Relaxed surfaces of Ag5Re5Hf12Os4 (Cmmm)

Miller indices refer to the conventional cell with roughly a = 42.3 Å, b = 4.7 Å, c = 4.7 Å. A slab's termination, or an adsorbate's site, needn't be the most stable one. Unless it was free, the lattice is the bulk crystal's, which may come from another functional.

A (100) slab (5 Ag, 12 Hf, 4 Os and 5 Re atoms), relaxed in RPBE:
26
Lattice="4.7075 0 0 0 4.71 0 0 0 34.9107" pbc="T T F"
Ag 2.354 0 7.259
Ag 0 2.355 7.302
Hf 0 0 9.267
Hf 2.354 2.355 9.267
Os 2.354 0 10.798
Re 0 2.355 10.777
Hf 0 0 12.504
Hf 2.354 2.355 12.504
Os 2.354 0 14.115
Re 0 2.355 14.131
Hf 0 0 15.732
Hf 2.354 2.355 15.731
Re 2.354 0 17.455
Ag 0 2.355 17.455
Hf 0 0 19.179
Hf 2.354 2.355 19.179
Os 2.354 0 20.796
Re 0 2.355 20.78
Hf 0 0 22.406
Hf 2.354 2.355 22.406
Os 2.354 0 24.112
Re 0 2.355 24.134
Hf 0 0 25.644
Hf 2.354 2.355 25.644
Ag 0 2.355 27.608
Ag 2.354 0 27.652

A (100) slab with CO added as an adsorbate (10 Ag, 1 C, 24 Hf, 1 O, 8 Os and 10 Re atoms), relaxed in RPBE with the first 28 atoms held:
54
Lattice="4.7075 4.71 0 -4.7075 4.71 0 0 0 34.9107" pbc="T T F"
Ag -2.354 4.71 6.009
Ag 2.354 4.71 6.009
Ag 0 2.355 6.052
Ag 0 7.065 6.052
Hf 0 0 8.017
Hf -2.354 2.355 8.017
Hf 2.354 2.355 8.017
Hf 0 4.71 8.017
Re 0 2.355 9.527
Os -2.354 4.71 9.548
Os 2.354 4.71 9.548
Re 0 7.065 9.527
Hf 0 0 11.254
Hf -2.354 2.355 11.254
Hf 2.354 2.355 11.254
Hf 0 4.71 11.254
Re 0 2.355 12.881
Os -2.354 4.71 12.865
Os 2.354 4.71 12.865
Re 0 7.065 12.881
Hf 0 0 14.482
Hf -2.354 2.355 14.481
Hf 2.354 2.355 14.481
Hf 0 4.71 14.482
Ag 0 2.355 16.205
Re -2.354 4.71 16.205
Re 2.354 4.71 16.205
Ag 0 7.065 16.205
Hf 0 0 17.926
Hf -2.354 2.355 17.934
Hf 2.354 2.355 17.921
Hf 0 4.71 17.926
Re -0.002 2.355 19.527
Os -2.354 4.708 19.54
Os 2.354 4.712 19.54
Re 0.002 7.065 19.527
Hf 2.354 2.355 21.134
Hf 0 0 21.151
Hf -2.354 2.355 21.187
Hf 0 4.71 21.151
Re -0.018 2.355 22.876
Os -2.354 4.697 22.856
Os 2.354 4.723 22.855
Re 0.018 7.065 22.876
Hf 0 0 24.348
Hf 2.354 2.356 24.312
Hf 0 4.71 24.348
Hf -2.354 2.355 24.607
Ag 0.219 2.356 26.302
Ag 2.354 4.485 26.34
Ag -2.354 4.937 26.34
Ag -0.219 7.065 26.302
C 2.354 7.063 26.971
O -2.354 2.355 28.164

A (100) slab with CO added as an adsorbate (10 Ag, 1 C, 24 Hf, 1 O, 8 Os and 10 Re atoms), relaxed in RPBE with the first 28 atoms held:
54
Lattice="4.7075 4.71 0 -4.7075 4.71 0 0 0 34.9107" pbc="T T F"
Ag -2.354 4.71 6.009
Ag 2.354 4.71 6.009
Ag 0 2.355 6.052
Ag 0 7.065 6.052
Hf 0 0 8.017
Hf -2.354 2.355 8.017
Hf 2.354 2.355 8.017
Hf 0 4.71 8.017
Re 0 2.355 9.527
Os -2.354 4.71 9.548
Os 2.354 4.71 9.548
Re 0 7.065 9.527
Hf 0 0 11.254
Hf -2.354 2.355 11.254
Hf 2.354 2.355 11.254
Hf 0 4.71 11.254
Re 0 2.355 12.881
Os -2.354 4.71 12.865
Os 2.354 4.71 12.865
Re 0 7.065 12.881
Hf 0 0 14.482
Hf -2.354 2.355 14.481
Hf 2.354 2.355 14.481
Hf 0 4.71 14.482
Ag 0 2.355 16.205
Re -2.354 4.71 16.205
Re 2.354 4.71 16.205
Ag 0 7.065 16.205
Hf 0 0 17.93
Hf 2.352 2.355 17.93
Hf 0 4.71 17.93
Hf 2.353 7.065 17.93
Re -0.001 2.355 19.534
Os -2.354 4.71 19.546
Os 2.353 4.71 19.546
Re 0 7.065 19.533
Hf 0.001 4.712 21.16
Hf -2.353 7.065 21.16
Hf 2.351 7.065 21.161
Hf 0.001 9.418 21.16
Re 0.003 2.355 22.879
Os -2.353 4.71 22.864
Os 2.355 4.711 22.863
Re -0.001 7.065 22.885
Hf 0 0.006 24.399
Hf -2.343 2.355 24.402
Hf 2.347 2.355 24.393
Hf 0 4.705 24.398
Ag -2.336 4.694 26.384
Ag 2.372 4.727 26.384
Ag -0.009 7.065 26.352
Ag -0.089 2.35 26.498
C -0.092 2.345 28.977
O -0.834 2.314 29.851
